Relaxed structures: P6/mmm YSi2(10-10) on Pmmn Cu3Sn(001)

6 cells of YSi2(10-10) on 4 of Cu3Sn(001), with [1-213] along [010]; the film is strained by +0.7% and −4.2% in the plane and +2.9% along its normal. The learned potential PET-MAD placed the film on the substrate, for up to three pairs of terminations. DFT then relaxed up to 6 Å on each side of the interface, with the rest of the substrate held and the rest of the film rigid, and the same atoms of each slab alone.

The interface (72 Cu, 48 Si, 24 Sn and 24 Y atoms), relaxed in r2SCAN+rVV10:
168
Lattice="0 5.4595 0 -17.1278 0 0 0 0 40.96" pbc="T T F"
Sn -14.988 0.001 6.786
Sn -10.706 0.001 6.786
Sn -6.424 0.001 6.786
Sn -2.142 0.001 6.786
Cu -14.987 2.728 7.19
Cu -10.705 2.728 7.19
Cu -6.423 2.728 7.19
Cu -2.141 2.728 7.19
Cu -17.126 1.388 7.71
Cu -12.844 1.388 7.71
Cu -8.562 1.388 7.71
Cu -4.28 1.388 7.71
Cu -12.846 4.071 7.712
Cu -8.564 4.071 7.712
Cu -4.282 4.071 7.712
Cu 0 4.071 7.712
Cu -14.987 1.312 9.233
Cu -10.705 1.312 9.233
Cu -6.423 1.312 9.233
Cu -2.141 1.312 9.233
Cu -14.987 4.147 9.233
Cu -10.705 4.147 9.233
Cu -6.423 4.147 9.233
Cu -2.141 4.147 9.233
Cu -12.847 0.001 9.854
Cu -8.565 0.001 9.854
Cu -4.283 0.001 9.854
Cu -0.001 0.001 9.854
Sn -12.844 2.73 10.088
Sn -8.562 2.73 10.088
Sn -4.28 2.73 10.088
Sn 0.002 2.73 10.088
Sn -14.987 0 11.592
Sn -10.705 0 11.592
Sn -6.423 0 11.592
Sn -2.141 0 11.592
Cu -14.987 2.73 11.777
Cu -10.705 2.73 11.777
Cu -6.423 2.73 11.777
Cu -2.141 2.73 11.777
Cu -12.846 1.378 12.47
Cu -8.564 1.378 12.47
Cu -4.282 1.378 12.47
Cu 0 1.378 12.47
Cu -12.846 4.081 12.47
Cu -8.564 4.081 12.47
Cu -4.282 4.081 12.47
Cu 0 4.081 12.47
Cu -14.987 1.351 13.956
Cu -10.705 1.351 13.956
Cu -6.423 1.351 13.956
Cu -2.141 1.351 13.956
Cu -14.987 4.108 13.956
Cu -10.705 4.108 13.956
Cu -6.423 4.108 13.956
Cu -2.141 4.108 13.956
Cu -12.837 0 14.579
Cu -4.272 0.001 14.575
Cu -0.013 0.014 14.631
Cu -8.574 5.445 14.63
Sn -8.57 2.71 14.843
Sn -0.008 2.75 14.846
Sn -12.837 2.733 14.871
Sn -4.272 2.728 14.877
Sn -14.936 0.022 16.295
Sn -10.754 5.45 16.348
Sn -6.368 5.438 16.294
Sn -2.193 0.003 16.361
Cu -6.426 2.671 16.524
Cu -14.987 2.794 16.514
Cu -10.696 2.693 16.574
Cu -2.134 2.762 16.587
Cu -17.102 1.353 17.168
Cu -8.542 4.11 17.164
Cu -8.571 1.273 17.257
Cu -0.009 4.181 17.272
Cu -4.286 1.346 17.371
Cu -12.827 1.481 17.357
Cu -4.271 3.973 17.374
Cu -12.852 4.114 17.372
Cu -14.972 1.375 18.56
Cu -10.595 4.017 18.645
Cu -6.427 4.103 18.573
Cu -6.427 1.22 18.711
Cu -2.015 1.44 18.658
Cu -14.988 4.247 18.72
Cu -10.761 1.3 18.785
Cu -2.203 4.143 18.805
Sn -16.973 2.741 19.506
Sn -8.424 2.713 19.484
Cu -17.051 0.051 19.735
Cu -13.112 0.186 19.706
Cu -4.581 5.263 19.733
Sn -4.351 2.528 19.816
Sn -12.897 2.922 19.823
Cu -8.474 5.401 19.778
Si -2.473 0.307 20.587
Si -11.007 5.151 20.586
Si -15.023 1.101 20.908
Si -6.482 4.324 20.947
Si -9.562 1.369 21.41
Si -1.026 4.083 21.399
Y -6.519 1.476 22.24
Y -15.112 3.997 22.227
Y -12.24 1.323 22.578
Y -0.747 1.358 22.602
Y -9.307 4.058 22.609
Y -3.683 4.09 22.575
Si -15.061 1.317 23.326
Si -3.689 1.36 23.38
Si -12.287 4.035 23.44
Si -6.504 4.172 23.379
Si -9.304 1.319 23.744
Si -0.772 4.08 23.714
Si -13.744 2.695 24.748
Si -16.382 0.026 24.79
Si -5.124 0.047 24.752
Si -2.303 2.659 24.81
Si -7.805 2.763 24.774
Si -10.866 5.376 24.819
Y -16.521 2.71 26.022
Y -10.836 2.683 26.016
Y -5.101 2.723 25.988
Y -13.677 5.424 26
Y -2.276 5.429 26.024
Y -7.943 5.436 26.057
Si -13.685 2.695 27.145
Si -7.976 2.695 27.145
Si -2.267 2.695 27.145
Si -16.54 5.425 27.145
Si -10.831 5.425 27.145
Si -5.122 5.425 27.145
Si -15.112 1.329 28.395
Si -9.403 1.329 28.395
Si -3.693 1.329 28.395
Si -12.257 4.059 28.395
Si -6.548 4.059 28.395
Si -0.839 4.059 28.395
Y -12.259 1.329 29.507
Y -6.55 1.329 29.507
Y -0.841 1.329 29.507
Y -15.114 4.058 29.507
Y -9.405 4.058 29.507
Y -3.696 4.058 29.507
Si -15.113 1.328 30.723
Si -9.404 1.328 30.723
Si -3.695 1.328 30.723
Si -12.259 4.058 30.723
Si -6.549 4.058 30.723
Si -0.84 4.058 30.723
Si -13.688 2.696 31.98
Si -7.979 2.696 31.98
Si -2.27 2.696 31.98
Si -16.543 5.426 31.98
Si -10.834 5.426 31.98
Si -5.125 5.426 31.98
Y -16.54 2.692 33.155
Y -10.831 2.692 33.155
Y -5.122 2.692 33.155
Y -13.685 5.422 33.155
Y -7.976 5.422 33.155
Y -2.267 5.422 33.155
Si -13.689 2.689 34.267
Si -7.979 2.689 34.267
Si -2.27 2.689 34.267
Si -16.543 5.418 34.267
Si -10.834 5.418 34.267
Si -5.125 5.418 34.267

The strained slab of P6/mmm YSi2(10-10) alone (48 Si and 24 Y atoms), relaxed in r2SCAN+rVV10:
72
Lattice="0 5.4595 0 -17.1278 0 0 0 0 26.88" pbc="T T F"
Si -15.1 1.347 6.98
Si -9.391 1.347 6.98
Si -3.681 1.347 6.98
Si -12.245 4.077 6.98
Si -6.536 4.077 6.98
Si -0.827 4.077 6.98
Y -12.245 1.349 8.119
Y -6.536 1.349 8.118
Y -0.827 1.349 8.119
Y -15.1 4.078 8.119
Y -9.391 4.078 8.119
Y -3.681 4.078 8.118
Si -15.102 1.35 9.259
Si -9.392 1.35 9.259
Si -3.683 1.35 9.258
Si -12.247 4.08 9.259
Si -6.538 4.08 9.258
Si -0.829 4.08 9.259
Si -13.67 2.711 10.497
Si -7.96 2.711 10.497
Si -2.252 2.71 10.497
Si -16.525 5.44 10.497
Si -10.815 5.44 10.497
Si -5.106 5.44 10.497
Y -16.525 2.711 11.707
Y -10.816 2.711 11.707
Y -5.106 2.711 11.707
Y -13.67 5.441 11.707
Y -7.961 5.441 11.707
Y -2.252 5.441 11.707
Si -13.671 2.712 12.814
Si -7.962 2.712 12.814
Si -2.253 2.712 12.814
Si -16.526 5.442 12.814
Si -10.817 5.442 12.814
Si -5.108 5.442 12.814
Si -15.098 1.345 14.065
Si -9.389 1.345 14.065
Si -3.679 1.345 14.065
Si -12.243 4.075 14.065
Si -6.534 4.075 14.065
Si -0.825 4.075 14.065
Y -12.245 1.345 15.176
Y -6.536 1.345 15.176
Y -0.827 1.345 15.176
Y -15.1 4.075 15.176
Y -9.391 4.075 15.176
Y -3.681 4.075 15.176
Si -15.099 1.345 16.392
Si -9.39 1.345 16.392
Si -3.681 1.345 16.392
Si -12.244 4.074 16.392
Si -6.535 4.074 16.392
Si -0.826 4.074 16.392
Si -13.674 2.713 17.649
Si -7.965 2.713 17.649
Si -2.256 2.713 17.649
Si -16.529 5.443 17.649
Si -10.82 5.443 17.649
Si -5.11 5.443 17.649
Y -16.526 2.709 18.825
Y -10.817 2.709 18.825
Y -5.107 2.709 18.825
Y -13.671 5.439 18.825
Y -7.962 5.439 18.825
Y -2.253 5.439 18.825
Si -13.675 2.705 19.936
Si -7.965 2.705 19.936
Si -2.256 2.705 19.936
Si -16.529 5.435 19.936
Si -10.82 5.435 19.936
Si -5.111 5.435 19.936
